Relaxed structures from a DFT study of the aqueous equilibrium [Ni(H2O)6]²⁺ + C10H8N2 ⇌ [Ni(C10H8N2)(H2O)4]²⁺ + 2 H2O; ligand, in any protonation state: 2,2′-bipyridine

They can include metastable forms and fragments. Learned potentials proposed many of the starting structures.

A dissolved species (10 C, 16 H, 2 N, 1 Ni and 4 O atoms, charge +2, triplet), relaxed in B3LYP-D4 in a continuum of water:
33
pbc="F F F"
Ni 0.917 1.042 -0.375
N -0.668 -0.02 -1.149
C -1.181 0.117 -2.377
C -2.257 -0.65 -2.822
C -2.81 -1.588 -1.949
C -2.276 -1.726 -0.668
C -1.196 -0.921 -0.291
C -0.56 -0.986 1.047
C -0.98 -1.857 2.058
C -0.318 -1.84 3.285
C 0.746 -0.958 3.476
C 1.109 -0.119 2.424
N 0.471 -0.137 1.248
H -0.719 0.864 -3.024
H -2.645 -0.509 -3.832
H -3.652 -2.21 -2.26
H -2.696 -2.452 0.025
H -1.812 -2.54 1.893
H -0.634 -2.513 4.085
H 1.29 -0.913 4.421
H 1.933 0.589 2.523
O 2.365 -0.352 -1.048
O -0.313 2.614 0.337
O 1.284 2.235 -2.08
O 2.535 2.112 0.473
H 2.298 2.62 1.265
H -0.614 3.2 -0.377
H 1.455 1.748 -2.903
H 2.635 -0.209 -1.969
H 2.067 -1.275 -1.012
H -1.126 2.308 0.772
H 2.076 2.78 -1.94
H 3.276 1.546 0.744

A dissolved species (10 C, 16 H, 2 N, 1 Ni and 4 O atoms, charge +2, triplet), relaxed in B3LYP-D4 in a continuum of water:
33
pbc="F F F"
Ni 0.433 0.688 1.165
N -0.654 1.027 -0.545
C -1.236 2.183 -0.881
C -1.965 2.329 -2.061
C -2.081 1.228 -2.91
C -1.471 0.024 -2.556
C -0.758 -0.049 -1.355
C -0.075 -1.278 -0.883
C -0.073 -2.481 -1.594
C 0.603 -3.58 -1.064
C 1.258 -3.455 0.162
C 1.211 -2.224 0.816
N 0.563 -1.172 0.304
H -1.112 3.013 -0.183
H -2.426 3.288 -2.301
H -2.642 1.302 -3.844
H -1.552 -0.844 -3.208
H -0.589 -2.564 -2.549
H 0.616 -4.528 -1.607
H 1.797 -4.29 0.611
H 1.703 -2.072 1.778
O -1.322 0.225 2.26
O 2.272 1.285 0.294
O 1.492 0.16 2.917
O 0.29 2.674 1.875
H 2.526 0.742 -0.47
H -2.077 0.001 1.692
H -0.516 2.831 2.393
H 1.277 0.726 3.676
H -1.21 -0.544 2.843
H 1.021 2.925 2.463
H 2.454 0.235 2.809
H 2.247 2.196 -0.044

A dissolved species (10 C, 16 H, 2 N, 1 Ni and 4 O atoms, charge +2, triplet), relaxed in B3LYP-D4 in a continuum of water:
33
pbc="F F F"
Ni 0.889 0.999 -0.361
N -0.686 -0.065 -1.151
C -1.182 0.071 -2.385
C -2.253 -0.696 -2.843
C -2.818 -1.632 -1.976
C -2.3 -1.77 -0.689
C -1.224 -0.965 -0.299
C -0.603 -1.029 1.046
C -1.031 -1.899 2.054
C -0.38 -1.88 3.287
C 0.681 -0.996 3.488
C 1.053 -0.158 2.438
N 0.426 -0.179 1.256
H -0.71 0.818 -3.025
H -2.629 -0.555 -3.857
H -3.657 -2.252 -2.297
H -2.729 -2.496 0
H -1.861 -2.583 1.882
H -0.702 -2.553 4.085
H 1.216 -0.95 4.437
H 1.874 0.553 2.538
O 2.305 -0.418 -1.06
O -0.356 2.575 0.319
O 1.241 2.168 -2.083
O 2.469 2.026 0.603
H 3.321 1.997 0.139
H -0.799 3.038 -0.411
H 1.506 1.666 -2.871
H 2.785 -0.866 -0.345
H 2.995 -0.035 -1.626
H -1.072 2.281 0.904
H 1.949 2.819 -1.947
H 2.284 2.968 0.748

A dissolved species (10 C, 12 H, 2 N, 1 Ni and 2 O atoms, charge +2, singlet), relaxed in B3LYP-D4 in a continuum of water:
27
pbc="F F F"
Ni -0.479 -1.089 1.06
N -1.015 -0.464 -0.643
C -2.065 -0.917 -1.344
C -2.389 -0.386 -2.591
C -1.6 0.635 -3.119
C -0.506 1.1 -2.386
C -0.236 0.529 -1.145
C 0.868 0.907 -0.26
C 1.819 1.888 -0.53
C 2.813 2.142 0.415
C 2.827 1.413 1.603
C 1.847 0.445 1.815
N 0.896 0.201 0.901
H -2.649 -1.719 -0.897
H -3.251 -0.78 -3.13
H -1.83 1.07 -4.093
H 0.128 1.897 -2.772
H 1.781 2.443 -1.467
H 3.569 2.907 0.223
H 3.584 1.581 2.37
H 1.817 -0.142 2.731
O -1.895 -2.395 1.129
O 0.108 -1.643 2.809
H -2.702 -2.073 1.57
H -1.658 -3.223 1.585
H -0.596 -2.01 3.374
H 0.812 -2.317 2.793

A dissolved species (10 C, 12 H, 2 N, 1 Ni and 2 O atoms, charge +2, singlet), relaxed in B3LYP-D4 in a continuum of water:
27
pbc="F F F"
Ni 1.584 -0.127 0.13
N 0.051 -0.699 1.08
C 0.058 -1.431 2.203
C -1.127 -1.804 2.835
C -2.344 -1.407 2.281
C -2.345 -0.65 1.108
C -1.127 -0.309 0.526
C -0.962 0.474 -0.701
C -1.999 0.998 -1.47
C -1.687 1.728 -2.617
C -0.349 1.915 -2.963
C 0.643 1.367 -2.152
N 0.337 0.662 -1.052
H 1.028 -1.726 2.598
H -1.081 -2.399 3.748
H -3.288 -1.684 2.754
H -3.28 -0.328 0.652
H -3.035 0.836 -1.175
H -2.485 2.147 -3.233
H -0.06 2.481 -3.849
H 1.699 1.495 -2.38
O 3.09 0.506 -0.891
O 2.785 -0.967 1.383
H 2.997 -0.414 2.157
H 3.357 -0.094 -1.611
H 3.642 -1.245 1.013
H 3.897 0.673 -0.372

A dissolved species with 12 outer waters (10 C, 40 H, 2 N, 1 Ni and 16 O atoms, charge +2, triplet), relaxed in B3LYP-D4 in a continuum of water:
69
pbc="F F F"
Ni -0.269 -0.067 -0.549
N -1.572 0.384 -2.079
C -2.03 1.604 -2.376
C -2.935 1.824 -3.413
C -3.368 0.728 -4.16
C -2.891 -0.544 -3.845
C -1.988 -0.688 -2.786
C -1.449 -1.999 -2.348
C -1.769 -3.21 -2.97
C -1.221 -4.393 -2.472
C -0.372 -4.34 -1.366
C -0.098 -3.095 -0.8
N -0.621 -1.965 -1.282
H -1.664 2.425 -1.759
H -3.287 2.835 -3.623
H -4.077 0.858 -4.981
H -3.224 -1.411 -4.413
H -2.435 -3.235 -3.832
H -1.46 -5.347 -2.946
H 0.075 -5.241 -0.944
H 0.559 -2.997 0.064
O -1.891 -0.264 0.81
O 1.392 0.109 -1.864
O 1.145 -0.665 0.884
O 0.036 1.959 0.09
H 2.178 -0.315 -1.486
H -2.767 -0.263 0.346
H -0.56 2.142 0.853
H 0.811 -0.928 1.783
H -1.86 -1.119 1.322
H 0.95 1.974 0.487
H 1.727 0.122 1.045
H 1.692 1.014 -2.142
O 0.195 1.185 4.318
H -0.191 1.333 5.195
H -0.484 1.501 3.667
O -1.534 1.918 2.341
H -2.333 2.435 2.52
H -1.832 1.084 1.896
O -1.683 -2.517 2.254
H -0.91 -2.203 2.786
H -2.402 -2.637 2.892
O 4.296 2.475 -0.706
H 4.953 1.808 -0.955
H 3.667 2.514 -1.466
O 2.299 2.546 -2.605
H 2.45 2.692 -3.552
H 1.639 3.23 -2.316
O 2.584 2.438 3.749
H 1.744 1.999 4.031
H 3.28 2.007 4.266
O 2.472 1.65 1.145
H 3.213 1.945 0.561
H 2.63 1.981 2.063
O 3.196 -2.551 0.906
H 4.007 -2.118 0.601
H 2.483 -1.885 0.769
O 2.91 -2.65 3.658
H 3.616 -2.139 4.082
H 3.121 -2.63 2.693
O 0.489 -1.392 3.393
H 1.358 -1.8 3.63
H 0.427 -0.519 3.848
O -4.332 -0.309 -0.398
H -5.024 0.048 0.18
H -4.408 0.208 -1.216
O 0.403 4.149 -1.552
H 0.761 4.875 -1.019
H 0.184 3.436 -0.906
